Relaxed structures from a DFT study of these cases:
- a 2-atom In cluster on Ru(0001)
- a single In adatom on Ru(0001)
- a 3-atom In cluster on Ru(0001)
- a 4-atom In cluster on Ru(0001)
- a 5-atom In cluster on Ru(0001)
- a 6-atom In cluster on Ru(0001)

They can include metastable forms and reference structures, such as a clean host or a free molecule. Learned potentials proposed many of the starting structures, and made any amorphous part.

A slab (InRu64), relaxed in r2SCAN+rVV10 with the first 32 atoms held:
65
Lattice="10.7864 0 0 5.3932 9.3413 0 0 0 24.9" pbc="T T F"
Ru 0 0 2
Ru 2.697 0 2
Ru 5.393 0 2
Ru 8.09 0 2
Ru 1.348 2.335 2
Ru 4.045 2.335 2
Ru 6.742 2.335 2
Ru 9.438 2.335 2
Ru 2.697 4.671 2
Ru 5.393 4.671 2
Ru 8.09 4.671 2
Ru 10.786 4.671 2
Ru 4.045 7.006 2
Ru 6.742 7.006 2
Ru 9.438 7.006 2
Ru 12.135 7.006 2
Ru 2.697 1.557 4.127
Ru 5.393 1.557 4.127
Ru 8.09 1.557 4.127
Ru 10.786 1.557 4.127
Ru 4.045 3.892 4.127
Ru 6.742 3.892 4.127
Ru 9.438 3.892 4.127
Ru 12.135 3.892 4.127
Ru 5.393 6.228 4.127
Ru 8.09 6.228 4.127
Ru 10.786 6.228 4.127
Ru 13.483 6.228 4.127
Ru 6.742 8.563 4.127
Ru 9.438 8.563 4.127
Ru 12.135 8.563 4.127
Ru 14.831 8.563 4.127
Ru 2.699 0.002 6.249
Ru 5.396 0.003 6.248
Ru 8.092 0.002 6.248
Ru 1.348 2.333 6.241
Ru 4.048 2.337 6.248
Ru 6.743 2.337 6.248
Ru 9.444 2.333 6.242
Ru 2.701 4.677 6.241
Ru 5.396 4.673 6.248
Ru 8.09 4.677 6.241
Ru 9.436 7.007 6.242
Ru 12.142 7.007 6.242
Ru 10.789 4.672 6.255
Ru 4.05 7.009 6.261
Ru 6.742 7.009 6.261
Ru 5.396 9.34 6.261
Ru 2.696 1.561 8.307
Ru 5.395 1.558 8.303
Ru 8.094 1.561 8.307
Ru 10.788 1.556 8.311
Ru 4.043 3.894 8.306
Ru 6.747 3.894 8.307
Ru 9.374 3.856 8.317
Ru 12.202 3.855 8.318
Ru 5.395 6.222 8.308
Ru 8.09 6.23 8.311
Ru 13.486 6.229 8.311
Ru 10.788 6.305 8.318
Ru 6.749 8.568 8.308
Ru 9.441 8.56 8.307
Ru 12.136 8.56 8.307
Ru 14.827 8.567 8.308
In 10.789 4.672 10.516

A slab (InRu64), relaxed in r2SCAN+rVV10 with the first 32 atoms held:
65
Lattice="10.7864 0 0 5.3932 9.3413 0 0 0 24.9" pbc="T T F"
Ru 0 0 2
Ru 2.697 0 2
Ru 5.393 0 2
Ru 8.09 0 2
Ru 1.348 2.335 2
Ru 4.045 2.335 2
Ru 6.742 2.335 2
Ru 9.438 2.335 2
Ru 2.697 4.671 2
Ru 5.393 4.671 2
Ru 8.09 4.671 2
Ru 10.786 4.671 2
Ru 4.045 7.006 2
Ru 6.742 7.006 2
Ru 9.438 7.006 2
Ru 12.135 7.006 2
Ru 2.697 1.557 4.127
Ru 5.393 1.557 4.127
Ru 8.09 1.557 4.127
Ru 10.786 1.557 4.127
Ru 4.045 3.892 4.127
Ru 6.742 3.892 4.127
Ru 9.438 3.892 4.127
Ru 12.135 3.892 4.127
Ru 5.393 6.228 4.127
Ru 8.09 6.228 4.127
Ru 10.786 6.228 4.127
Ru 13.483 6.228 4.127
Ru 6.742 8.563 4.127
Ru 9.438 8.563 4.127
Ru 12.135 8.563 4.127
Ru 14.831 8.563 4.127
Ru 10.785 0.003 6.25
Ru 1.348 2.335 6.249
Ru 4.042 2.332 6.25
Ru 6.741 2.335 6.245
Ru 9.44 2.333 6.25
Ru 5.394 4.671 6.241
Ru 8.09 4.671 6.241
Ru 10.79 4.67 6.25
Ru 13.479 4.67 6.25
Ru 6.741 7.006 6.242
Ru 9.439 7.007 6.245
Ru 14.83 7.007 6.244
Ru 2.697 0.004 6.25
Ru 12.134 7.009 6.254
Ru 10.789 9.34 6.254
Ru 13.48 9.34 6.254
Ru 2.698 1.557 8.307
Ru 5.39 1.561 8.305
Ru 8.094 1.56 8.305
Ru 10.786 1.557 8.307
Ru 6.742 3.845 8.322
Ru 4.047 3.893 8.308
Ru 9.438 3.893 8.308
Ru 12.135 3.894 8.307
Ru 10.785 6.223 8.305
Ru 13.485 6.223 8.305
Ru 5.351 6.252 8.322
Ru 8.132 6.251 8.322
Ru 6.742 8.562 8.308
Ru 9.433 8.565 8.305
Ru 12.135 8.563 8.308
Ru 14.836 8.565 8.305
In 6.738 5.454 10.566

A slab (InRu64), relaxed in RPBE with the first 32 atoms held:
65
Lattice="10.9376 0 0 5.4688 9.4723 0 0 0 25.2491" pbc="T T F"
Ru 0 0 2.028
Ru 2.735 0 2.028
Ru 5.469 0 2.028
Ru 8.203 0 2.028
Ru 1.367 2.368 2.028
Ru 4.102 2.368 2.028
Ru 6.837 2.368 2.028
Ru 9.57 2.368 2.028
Ru 2.735 4.737 2.028
Ru 5.469 4.737 2.028
Ru 8.203 4.737 2.028
Ru 10.937 4.737 2.028
Ru 4.102 7.104 2.028
Ru 6.836 7.104 2.028
Ru 9.57 7.104 2.028
Ru 12.305 7.104 2.028
Ru 2.735 1.579 4.185
Ru 5.469 1.579 4.185
Ru 8.203 1.579 4.185
Ru 10.937 1.579 4.185
Ru 4.102 3.947 4.185
Ru 6.836 3.947 4.185
Ru 9.57 3.947 4.185
Ru 12.305 3.947 4.185
Ru 5.469 6.315 4.185
Ru 8.203 6.315 4.185
Ru 10.937 6.315 4.185
Ru 13.672 6.315 4.185
Ru 6.837 8.683 4.185
Ru 9.57 8.683 4.185
Ru 12.305 8.683 4.185
Ru 15.039 8.683 4.185
Ru 2.733 -0.001 6.336
Ru 5.468 0 6.335
Ru 8.202 -0.001 6.336
Ru 4.101 2.367 6.335
Ru 6.834 2.367 6.335
Ru 9.572 2.364 6.329
Ru 12.301 2.364 6.329
Ru 5.468 4.736 6.336
Ru 8.201 4.739 6.329
Ru 10.936 4.735 6.339
Ru 13.672 4.739 6.329
Ru 4.103 7.105 6.347
Ru 6.832 7.105 6.347
Ru 9.565 7.103 6.329
Ru 12.307 7.103 6.329
Ru 5.468 9.468 6.347
Ru 2.729 1.583 8.42
Ru 5.468 1.578 8.416
Ru 8.206 1.583 8.42
Ru 10.937 1.575 8.423
Ru 4.094 3.947 8.42
Ru 6.841 3.947 8.42
Ru 9.508 3.911 8.432
Ru 12.365 3.911 8.432
Ru 5.468 6.306 8.42
Ru 8.2 6.316 8.423
Ru 13.674 6.316 8.423
Ru 10.937 6.385 8.432
Ru 6.842 8.687 8.42
Ru 9.572 8.676 8.42
Ru 12.301 8.676 8.42
Ru 15.031 8.687 8.42
In 10.937 4.736 10.73

A slab (InRu64), relaxed in PBEsol with the first 32 atoms held:
65
Lattice="10.7644 0 0 5.3822 9.3222 0 0 0 24.8492" pbc="T T F"
Ru 0 0 1.996
Ru 2.692 0 1.996
Ru 5.382 0 1.996
Ru 8.073 0 1.996
Ru 1.345 2.33 1.996
Ru 4.037 2.33 1.996
Ru 6.728 2.33 1.996
Ru 9.419 2.33 1.996
Ru 2.692 4.662 1.996
Ru 5.382 4.662 1.996
Ru 8.073 4.662 1.996
Ru 10.764 4.662 1.996
Ru 4.037 6.992 1.996
Ru 6.728 6.992 1.996
Ru 9.419 6.992 1.996
Ru 12.11 6.992 1.996
Ru 2.692 1.554 4.119
Ru 5.382 1.554 4.119
Ru 8.073 1.554 4.119
Ru 10.764 1.554 4.119
Ru 4.037 3.884 4.119
Ru 6.728 3.884 4.119
Ru 9.419 3.884 4.119
Ru 12.11 3.884 4.119
Ru 5.382 6.215 4.119
Ru 8.073 6.215 4.119
Ru 10.764 6.215 4.119
Ru 13.456 6.215 4.119
Ru 6.728 8.546 4.119
Ru 9.419 8.546 4.119
Ru 12.11 8.546 4.119
Ru 14.801 8.546 4.119
Ru 2.693 0.002 6.236
Ru 5.385 0.003 6.236
Ru 8.076 0.002 6.236
Ru 1.345 2.329 6.229
Ru 4.04 2.332 6.236
Ru 6.729 2.332 6.236
Ru 9.424 2.328 6.229
Ru 2.695 4.668 6.229
Ru 5.385 4.663 6.236
Ru 8.074 4.667 6.229
Ru 10.767 4.663 6.243
Ru 4.041 6.995 6.248
Ru 6.728 6.995 6.248
Ru 9.417 6.993 6.229
Ru 12.117 6.992 6.229
Ru 5.385 9.321 6.248
Ru 2.69 1.558 8.292
Ru 5.384 1.555 8.289
Ru 8.078 1.558 8.292
Ru 10.766 1.553 8.296
Ru 9.355 3.848 8.302
Ru 12.177 3.847 8.303
Ru 4.035 3.887 8.291
Ru 6.733 3.887 8.292
Ru 5.384 6.209 8.293
Ru 8.073 6.217 8.296
Ru 13.459 6.217 8.296
Ru 10.766 6.292 8.303
Ru 9.422 8.543 8.292
Ru 12.111 8.543 8.292
Ru 6.735 8.55 8.293
Ru 14.797 8.55 8.293
In 10.767 4.662 10.496

A slab (In2Ru64), relaxed in r2SCAN+rVV10 with the first 32 atoms held:
66
Lattice="10.7864 0 0 5.3932 9.3413 0 0 0 24.9" pbc="T T F"
Ru 0 0 2
Ru 2.697 0 2
Ru 5.393 0 2
Ru 8.09 0 2
Ru 1.348 2.335 2
Ru 4.045 2.335 2
Ru 6.742 2.335 2
Ru 9.438 2.335 2
Ru 2.697 4.671 2
Ru 5.393 4.671 2
Ru 8.09 4.671 2
Ru 10.786 4.671 2
Ru 4.045 7.006 2
Ru 6.742 7.006 2
Ru 9.438 7.006 2
Ru 12.135 7.006 2
Ru 2.697 1.557 4.127
Ru 5.393 1.557 4.127
Ru 8.09 1.557 4.127
Ru 10.786 1.557 4.127
Ru 4.045 3.892 4.127
Ru 6.742 3.892 4.127
Ru 9.438 3.892 4.127
Ru 12.135 3.892 4.127
Ru 5.393 6.228 4.127
Ru 8.09 6.228 4.127
Ru 10.786 6.228 4.127
Ru 13.483 6.228 4.127
Ru 6.742 8.563 4.127
Ru 9.438 8.563 4.127
Ru 12.135 8.563 4.127
Ru 14.831 8.563 4.127
Ru 0 0 6.247
Ru 2.698 0.003 6.233
Ru 5.391 0.004 6.241
Ru 8.087 0.007 6.242
Ru 9.431 2.334 6.242
Ru 12.136 2.339 6.248
Ru 8.085 4.67 6.241
Ru 6.74 7.002 6.232
Ru 9.438 7.005 6.238
Ru 14.828 7.003 6.247
Ru 4.048 2.338 6.258
Ru 6.738 2.337 6.26
Ru 5.392 4.665 6.257
Ru 10.789 4.669 6.251
Ru 13.481 4.671 6.253
Ru 12.137 7.005 6.25
Ru 2.697 1.563 8.311
Ru 5.387 1.553 8.308
Ru 8.086 1.559 8.309
Ru 10.787 1.611 8.319
Ru 4.04 3.896 8.307
Ru 6.743 3.901 8.309
Ru 9.441 3.889 8.302
Ru 12.131 3.886 8.312
Ru 5.388 6.224 8.31
Ru 8.087 6.204 8.319
Ru 10.782 6.23 8.307
Ru 13.487 6.234 8.312
Ru 14.786 8.536 8.319
Ru 6.76 8.55 8.298
Ru 9.458 8.576 8.319
Ru 12.139 8.562 8.302
In 8.111 7.781 10.628
In 5.405 9.33 10.579

A slab (In2Ru64), relaxed in r2SCAN+rVV10 with the first 32 atoms held:
66
Lattice="10.7864 0 0 5.3932 9.3413 0 0 0 24.9" pbc="T T F"
Ru 0 0 2
Ru 2.697 0 2
Ru 5.393 0 2
Ru 8.09 0 2
Ru 1.348 2.335 2
Ru 4.045 2.335 2
Ru 6.742 2.335 2
Ru 9.438 2.335 2
Ru 2.697 4.671 2
Ru 5.393 4.671 2
Ru 8.09 4.671 2
Ru 10.786 4.671 2
Ru 4.045 7.006 2
Ru 6.742 7.006 2
Ru 9.438 7.006 2
Ru 12.135 7.006 2
Ru 2.697 1.557 4.127
Ru 5.393 1.557 4.127
Ru 8.09 1.557 4.127
Ru 10.786 1.557 4.127
Ru 4.045 3.892 4.127
Ru 6.742 3.892 4.127
Ru 9.438 3.892 4.127
Ru 12.135 3.892 4.127
Ru 5.393 6.228 4.127
Ru 8.09 6.228 4.127
Ru 10.786 6.228 4.127
Ru 13.483 6.228 4.127
Ru 6.742 8.563 4.127
Ru 9.438 8.563 4.127
Ru 12.135 8.563 4.127
Ru 14.831 8.563 4.127
Ru 2.7 0.001 6.248
Ru 5.395 0.003 6.244
Ru 10.785 0.007 6.245
Ru 4.049 2.337 6.248
Ru 6.747 2.343 6.245
Ru 12.135 2.339 6.238
Ru 5.401 4.671 6.239
Ru 13.479 4.674 6.244
Ru 6.748 7.005 6.24
Ru 9.437 7.003 6.245
Ru 14.832 7.009 6.247
Ru 8.092 0.001 6.252
Ru 9.44 2.34 6.254
Ru 8.096 4.67 6.266
Ru 10.786 4.671 6.253
Ru 12.138 7.009 6.252
Ru 5.445 1.525 8.316
Ru 2.662 1.58 8.314
Ru 8.085 1.556 8.306
Ru 10.793 1.558 8.308
Ru 4.041 3.95 8.319
Ru 6.742 3.896 8.314
Ru 9.446 3.89 8.308
Ru 12.139 3.89 8.309
Ru 5.399 6.228 8.305
Ru 8.089 6.229 8.313
Ru 10.788 6.236 8.306
Ru 13.485 6.224 8.307
Ru 6.692 8.542 8.32
Ru 9.494 8.537 8.316
Ru 12.131 8.568 8.313
Ru 14.838 8.566 8.307
In 4.083 2.501 10.597
In 7.974 9.228 10.596

A slab (In2Ru64), relaxed in RPBE with the first 32 atoms held:
66
Lattice="10.9376 0 0 5.4688 9.4723 0 0 0 25.2491" pbc="T T F"
Ru 0 0 2.028
Ru 2.735 0 2.028
Ru 5.469 0 2.028
Ru 8.203 0 2.028
Ru 1.367 2.368 2.028
Ru 4.102 2.368 2.028
Ru 6.837 2.368 2.028
Ru 9.57 2.368 2.028
Ru 2.735 4.737 2.028
Ru 5.469 4.737 2.028
Ru 8.203 4.737 2.028
Ru 10.937 4.737 2.028
Ru 4.102 7.104 2.028
Ru 6.836 7.104 2.028
Ru 9.57 7.104 2.028
Ru 12.305 7.104 2.028
Ru 2.735 1.579 4.185
Ru 5.469 1.579 4.185
Ru 8.203 1.579 4.185
Ru 10.937 1.579 4.185
Ru 4.102 3.947 4.185
Ru 6.836 3.947 4.185
Ru 9.57 3.947 4.185
Ru 12.305 3.947 4.185
Ru 5.469 6.315 4.185
Ru 8.203 6.315 4.185
Ru 10.937 6.315 4.185
Ru 13.672 6.315 4.185
Ru 6.837 8.683 4.185
Ru 9.57 8.683 4.185
Ru 12.305 8.683 4.185
Ru 15.039 8.683 4.185
Ru 2.734 0.002 6.322
Ru 5.466 0.004 6.329
Ru 8.201 0.007 6.329
Ru 1.369 2.372 6.334
Ru 4.106 2.371 6.343
Ru 6.833 2.37 6.346
Ru 9.564 2.367 6.329
Ru 5.468 4.731 6.343
Ru 8.199 4.737 6.329
Ru 10.941 4.734 6.337
Ru 13.671 4.737 6.339
Ru 6.835 7.104 6.322
Ru 9.571 7.104 6.325
Ru 12.308 7.103 6.337
Ru 15.036 7.101 6.334
Ru 5.472 9.471 6.337
Ru 2.735 1.587 8.423
Ru 5.463 1.575 8.42
Ru 8.2 1.581 8.421
Ru 10.939 1.63 8.431
Ru 9.574 3.943 8.414
Ru 12.302 3.94 8.424
Ru 4.095 3.951 8.418
Ru 6.837 3.954 8.42
Ru 5.462 6.311 8.422
Ru 8.2 6.296 8.432
Ru 10.933 6.318 8.418
Ru 13.676 6.321 8.424
Ru 6.857 8.671 8.429
Ru 9.586 8.695 8.431
Ru 12.31 8.682 8.414
Ru 14.996 8.656 8.431
In 10.915 0.011 10.794
In 8.263 7.866 10.852

A slab (In2Ru64), relaxed in PBEsol with the first 32 atoms held:
66
Lattice="10.7644 0 0 5.3822 9.3222 0 0 0 24.8492" pbc="T T F"
Ru 0 0 1.996
Ru 2.692 0 1.996
Ru 5.382 0 1.996
Ru 8.073 0 1.996
Ru 1.345 2.33 1.996
Ru 4.037 2.33 1.996
Ru 6.728 2.33 1.996
Ru 9.419 2.33 1.996
Ru 2.692 4.662 1.996
Ru 5.382 4.662 1.996
Ru 8.073 4.662 1.996
Ru 10.764 4.662 1.996
Ru 4.037 6.992 1.996
Ru 6.728 6.992 1.996
Ru 9.419 6.992 1.996
Ru 12.11 6.992 1.996
Ru 2.692 1.554 4.119
Ru 5.382 1.554 4.119
Ru 8.073 1.554 4.119
Ru 10.764 1.554 4.119
Ru 4.037 3.884 4.119
Ru 6.728 3.884 4.119
Ru 9.419 3.884 4.119
Ru 12.11 3.884 4.119
Ru 5.382 6.215 4.119
Ru 8.073 6.215 4.119
Ru 10.764 6.215 4.119
Ru 13.456 6.215 4.119
Ru 6.728 8.546 4.119
Ru 9.419 8.546 4.119
Ru 12.11 8.546 4.119
Ru 14.801 8.546 4.119
Ru 0 0 6.235
Ru 2.693 0.003 6.221
Ru 5.38 0.004 6.229
Ru 8.071 0.007 6.23
Ru 4.04 2.333 6.245
Ru 6.724 2.333 6.248
Ru 9.411 2.329 6.23
Ru 12.111 2.334 6.236
Ru 5.381 4.656 6.245
Ru 8.069 4.661 6.229
Ru 10.767 4.659 6.239
Ru 13.454 4.662 6.241
Ru 6.727 6.988 6.22
Ru 9.419 6.99 6.225
Ru 12.112 6.99 6.238
Ru 14.798 6.988 6.235
Ru 5.376 1.55 8.293
Ru 2.692 1.56 8.296
Ru 8.07 1.555 8.294
Ru 10.765 1.607 8.304
Ru 4.031 3.888 8.292
Ru 6.729 3.893 8.294
Ru 9.422 3.881 8.287
Ru 12.107 3.878 8.297
Ru 5.377 6.212 8.295
Ru 8.07 6.191 8.304
Ru 10.76 6.218 8.292
Ru 13.459 6.221 8.297
Ru 6.746 8.533 8.283
Ru 12.114 8.544 8.287
Ru 14.756 8.518 8.304
Ru 9.439 8.559 8.303
In 8.094 7.765 10.608
In 5.394 9.311 10.559

A slab (In3Ru64), relaxed in r2SCAN+rVV10 with the first 32 atoms held:
67
Lattice="10.7864 0 0 5.3932 9.3413 0 0 0 24.9" pbc="T T F"
Ru 0 0 2
Ru 2.697 0 2
Ru 5.393 0 2
Ru 8.09 0 2
Ru 1.348 2.335 2
Ru 4.045 2.335 2
Ru 6.742 2.335 2
Ru 9.438 2.335 2
Ru 2.697 4.671 2
Ru 5.393 4.671 2
Ru 8.09 4.671 2
Ru 10.786 4.671 2
Ru 4.045 7.006 2
Ru 6.742 7.006 2
Ru 9.438 7.006 2
Ru 12.135 7.006 2
Ru 2.697 1.557 4.127
Ru 5.393 1.557 4.127
Ru 8.09 1.557 4.127
Ru 10.786 1.557 4.127
Ru 4.045 3.892 4.127
Ru 6.742 3.892 4.127
Ru 9.438 3.892 4.127
Ru 12.135 3.892 4.127
Ru 5.393 6.228 4.127
Ru 8.09 6.228 4.127
Ru 10.786 6.228 4.127
Ru 13.483 6.228 4.127
Ru 6.742 8.563 4.127
Ru 9.438 8.563 4.127
Ru 12.135 8.563 4.127
Ru 14.831 8.563 4.127
Ru 2.696 0.002 6.24
Ru 5.399 0.003 6.238
Ru 8.084 0.003 6.238
Ru 10.786 0.002 6.24
Ru 6.741 2.329 6.238
Ru 5.391 4.669 6.239
Ru 8.091 4.669 6.24
Ru 6.742 7.006 6.235
Ru 9.44 7.005 6.24
Ru 14.829 7.005 6.24
Ru 4.043 2.336 6.254
Ru 9.439 2.336 6.254
Ru 12.134 2.339 6.257
Ru 10.79 4.668 6.257
Ru 13.479 4.668 6.257
Ru 12.134 7.004 6.254
Ru 2.694 1.565 8.311
Ru 5.389 1.56 8.298
Ru 8.094 1.559 8.298
Ru 10.789 1.565 8.31
Ru 4.036 3.891 8.311
Ru 6.742 3.852 8.31
Ru 9.447 3.89 8.311
Ru 12.135 3.893 8.314
Ru 5.368 6.213 8.327
Ru 8.115 6.213 8.326
Ru 10.793 6.221 8.311
Ru 13.477 6.221 8.311
Ru 6.741 8.592 8.327
Ru 9.473 8.583 8.31
Ru 12.135 8.557 8.298
Ru 14.796 8.584 8.31
In 6.741 5.23 10.621
In 5.203 7.893 10.62
In 8.282 7.895 10.62

A slab (In3Ru64), relaxed in r2SCAN+rVV10 with the first 32 atoms held:
67
Lattice="10.7864 0 0 5.3932 9.3413 0 0 0 24.9" pbc="T T F"
Ru 0 0 2
Ru 2.697 0 2
Ru 5.393 0 2
Ru 8.09 0 2
Ru 1.348 2.335 2
Ru 4.045 2.335 2
Ru 6.742 2.335 2
Ru 9.438 2.335 2
Ru 2.697 4.671 2
Ru 5.393 4.671 2
Ru 8.09 4.671 2
Ru 10.786 4.671 2
Ru 4.045 7.006 2
Ru 6.742 7.006 2
Ru 9.438 7.006 2
Ru 12.135 7.006 2
Ru 2.697 1.557 4.127
Ru 5.393 1.557 4.127
Ru 8.09 1.557 4.127
Ru 10.786 1.557 4.127
Ru 4.045 3.892 4.127
Ru 6.742 3.892 4.127
Ru 9.438 3.892 4.127
Ru 12.135 3.892 4.127
Ru 5.393 6.228 4.127
Ru 8.09 6.228 4.127
Ru 10.786 6.228 4.127
Ru 13.483 6.228 4.127
Ru 6.742 8.563 4.127
Ru 9.438 8.563 4.127
Ru 12.135 8.563 4.127
Ru 14.831 8.563 4.127
Ru 0.002 0.002 6.247
Ru 2.704 0.001 6.246
Ru 8.088 0.001 6.246
Ru 1.352 2.341 6.246
Ru 9.439 2.341 6.247
Ru 8.102 4.678 6.231
Ru 13.476 4.678 6.23
Ru 4.045 7.004 6.246
Ru 6.747 7.004 6.246
Ru 10.789 9.332 6.231
Ru 4.047 2.337 6.253
Ru 6.744 2.337 6.253
Ru 5.396 4.673 6.253
Ru 10.789 4.676 6.262
Ru 9.443 7.006 6.262
Ru 12.134 7.006 6.262
Ru 2.65 1.53 8.324
Ru 5.395 1.517 8.321
Ru 8.141 1.53 8.323
Ru 10.789 1.567 8.305
Ru 4.012 3.914 8.321
Ru 6.779 3.914 8.322
Ru 9.44 3.894 8.307
Ru 12.137 3.893 8.306
Ru 8.092 6.228 8.307
Ru 10.788 6.229 8.309
Ru 13.486 6.229 8.307
Ru 5.395 6.285 8.323
Ru 6.751 8.56 8.305
Ru 9.44 8.565 8.307
Ru 12.137 8.565 8.307
Ru 14.825 8.56 8.305
In 3.848 2.225 10.616
In 6.938 2.223 10.615
In 5.396 4.899 10.616

A slab (In3Ru64), relaxed in RPBE with the first 32 atoms held:
67
Lattice="10.9376 0 0 5.4688 9.4723 0 0 0 25.2491" pbc="T T F"
Ru 0 0 2.028
Ru 2.735 0 2.028
Ru 5.469 0 2.028
Ru 8.203 0 2.028
Ru 1.367 2.368 2.028
Ru 4.102 2.368 2.028
Ru 6.837 2.368 2.028
Ru 9.57 2.368 2.028
Ru 2.735 4.737 2.028
Ru 5.469 4.737 2.028
Ru 8.203 4.737 2.028
Ru 10.937 4.737 2.028
Ru 4.102 7.104 2.028
Ru 6.836 7.104 2.028
Ru 9.57 7.104 2.028
Ru 12.305 7.104 2.028
Ru 2.735 1.579 4.185
Ru 5.469 1.579 4.185
Ru 8.203 1.579 4.185
Ru 10.937 1.579 4.185
Ru 4.102 3.947 4.185
Ru 6.836 3.947 4.185
Ru 9.57 3.947 4.185
Ru 12.305 3.947 4.185
Ru 5.469 6.315 4.185
Ru 8.203 6.315 4.185
Ru 10.937 6.315 4.185
Ru 13.672 6.315 4.185
Ru 6.837 8.683 4.185
Ru 9.57 8.683 4.185
Ru 12.305 8.683 4.185
Ru 15.039 8.683 4.185
Ru 0.002 0.002 6.327
Ru 2.733 0.002 6.327
Ru 5.474 0.003 6.325
Ru 8.198 0.003 6.325
Ru 4.1 2.369 6.339
Ru 6.836 2.362 6.325
Ru 9.572 2.369 6.339
Ru 12.305 2.372 6.342
Ru 5.466 4.737 6.327
Ru 8.206 4.737 6.327
Ru 10.941 4.734 6.342
Ru 13.669 4.734 6.342
Ru 4.101 7.102 6.327
Ru 6.836 7.104 6.319
Ru 9.571 7.102 6.328
Ru 12.305 7.103 6.339
Ru 2.731 1.588 8.423
Ru 5.463 1.582 8.41
Ru 8.209 1.582 8.41
Ru 10.941 1.588 8.423
Ru 4.093 3.945 8.423
Ru 6.836 3.909 8.421
Ru 9.579 3.945 8.422
Ru 12.305 3.947 8.426
Ru 5.448 6.303 8.447
Ru 8.224 6.303 8.447
Ru 10.944 6.308 8.423
Ru 13.666 6.308 8.423
Ru 6.836 8.707 8.447
Ru 9.603 8.702 8.421
Ru 12.305 8.676 8.41
Ru 15.006 8.702 8.421
In 6.836 5.255 10.831
In 5.234 8.028 10.829
In 8.439 8.031 10.829

A slab (In3Ru64), relaxed in PBEsol with the first 32 atoms held:
67
Lattice="10.7644 0 0 5.3822 9.3222 0 0 0 24.8492" pbc="T T F"
Ru 0 0 1.996
Ru 2.692 0 1.996
Ru 5.382 0 1.996
Ru 8.073 0 1.996
Ru 1.345 2.33 1.996
Ru 4.037 2.33 1.996
Ru 6.728 2.33 1.996
Ru 9.419 2.33 1.996
Ru 2.692 4.662 1.996
Ru 5.382 4.662 1.996
Ru 8.073 4.662 1.996
Ru 10.764 4.662 1.996
Ru 4.037 6.992 1.996
Ru 6.728 6.992 1.996
Ru 9.419 6.992 1.996
Ru 12.11 6.992 1.996
Ru 2.692 1.554 4.119
Ru 5.382 1.554 4.119
Ru 8.073 1.554 4.119
Ru 10.764 1.554 4.119
Ru 4.037 3.884 4.119
Ru 6.728 3.884 4.119
Ru 9.419 3.884 4.119
Ru 12.11 3.884 4.119
Ru 5.382 6.215 4.119
Ru 8.073 6.215 4.119
Ru 10.764 6.215 4.119
Ru 13.456 6.215 4.119
Ru 6.728 8.546 4.119
Ru 9.419 8.546 4.119
Ru 12.11 8.546 4.119
Ru 14.801 8.546 4.119
Ru 2.691 0.002 6.227
Ru 5.388 0.003 6.225
Ru 8.067 0.003 6.225
Ru 10.764 0.002 6.227
Ru 4.035 2.332 6.241
Ru 6.727 2.324 6.225
Ru 9.42 2.331 6.241
Ru 12.11 2.334 6.244
Ru 5.38 4.66 6.227
Ru 8.075 4.66 6.227
Ru 10.768 4.659 6.244
Ru 13.452 4.659 6.244
Ru 6.728 6.992 6.223
Ru 9.421 6.991 6.228
Ru 12.11 6.99 6.241
Ru 14.799 6.991 6.227
Ru 2.688 1.562 8.296
Ru 5.378 1.556 8.283
Ru 8.077 1.556 8.283
Ru 10.767 1.562 8.296
Ru 6.728 3.844 8.295
Ru 4.028 3.883 8.296
Ru 9.428 3.883 8.296
Ru 12.11 3.885 8.299
Ru 5.357 6.2 8.312
Ru 8.098 6.2 8.312
Ru 10.771 6.208 8.296
Ru 13.45 6.208 8.296
Ru 12.11 8.54 8.283
Ru 6.727 8.575 8.312
Ru 9.454 8.566 8.295
Ru 14.766 8.566 8.295
In 6.727 5.22 10.601
In 5.192 7.877 10.601
In 8.265 7.879 10.601

A slab (In4Ru64), relaxed in r2SCAN+rVV10 with the first 32 atoms held:
68
Lattice="10.7864 0 0 5.3932 9.3413 0 0 0 24.9" pbc="T T F"
Ru 0 0 2
Ru 2.697 0 2
Ru 5.393 0 2
Ru 8.09 0 2
Ru 1.348 2.335 2
Ru 4.045 2.335 2
Ru 6.742 2.335 2
Ru 9.438 2.335 2
Ru 2.697 4.671 2
Ru 5.393 4.671 2
Ru 8.09 4.671 2
Ru 10.786 4.671 2
Ru 4.045 7.006 2
Ru 6.742 7.006 2
Ru 9.438 7.006 2
Ru 12.135 7.006 2
Ru 2.697 1.557 4.127
Ru 5.393 1.557 4.127
Ru 8.09 1.557 4.127
Ru 10.786 1.557 4.127
Ru 4.045 3.892 4.127
Ru 6.742 3.892 4.127
Ru 9.438 3.892 4.127
Ru 12.135 3.892 4.127
Ru 5.393 6.228 4.127
Ru 8.09 6.228 4.127
Ru 10.786 6.228 4.127
Ru 13.483 6.228 4.127
Ru 6.742 8.563 4.127
Ru 9.438 8.563 4.127
Ru 12.135 8.563 4.127
Ru 14.831 8.563 4.127
Ru 1.361 2.339 6.231
Ru 6.728 2.339 6.231
Ru 9.438 2.341 6.237
Ru 2.702 4.67 6.244
Ru 5.387 4.671 6.244
Ru 8.094 4.669 6.242
Ru 10.781 4.669 6.242
Ru 4.045 7.005 6.242
Ru 6.739 7.003 6.241
Ru 12.136 7.003 6.241
Ru 5.39 9.338 6.247
Ru 13.485 9.338 6.247
Ru 2.697 0.001 6.252
Ru 5.391 0.001 6.252
Ru 4.044 2.339 6.263
Ru 9.438 7.011 6.256
Ru 2.706 1.551 8.312
Ru 5.383 1.551 8.312
Ru 8.081 1.579 8.303
Ru 10.795 1.58 8.302
Ru 4.045 3.889 8.308
Ru 6.72 3.914 8.313
Ru 9.438 3.898 8.338
Ru 12.156 3.914 8.313
Ru 5.395 6.227 8.303
Ru 8.084 6.233 8.307
Ru 10.792 6.233 8.307
Ru 13.481 6.228 8.302
Ru 6.785 8.53 8.321
Ru 12.091 8.53 8.321
Ru 14.83 8.528 8.342
Ru 9.438 8.569 8.318
In 7.927 3.162 10.645
In 10.948 3.162 10.644
In 5.568 9.339 10.613
In 13.3 9.338 10.615
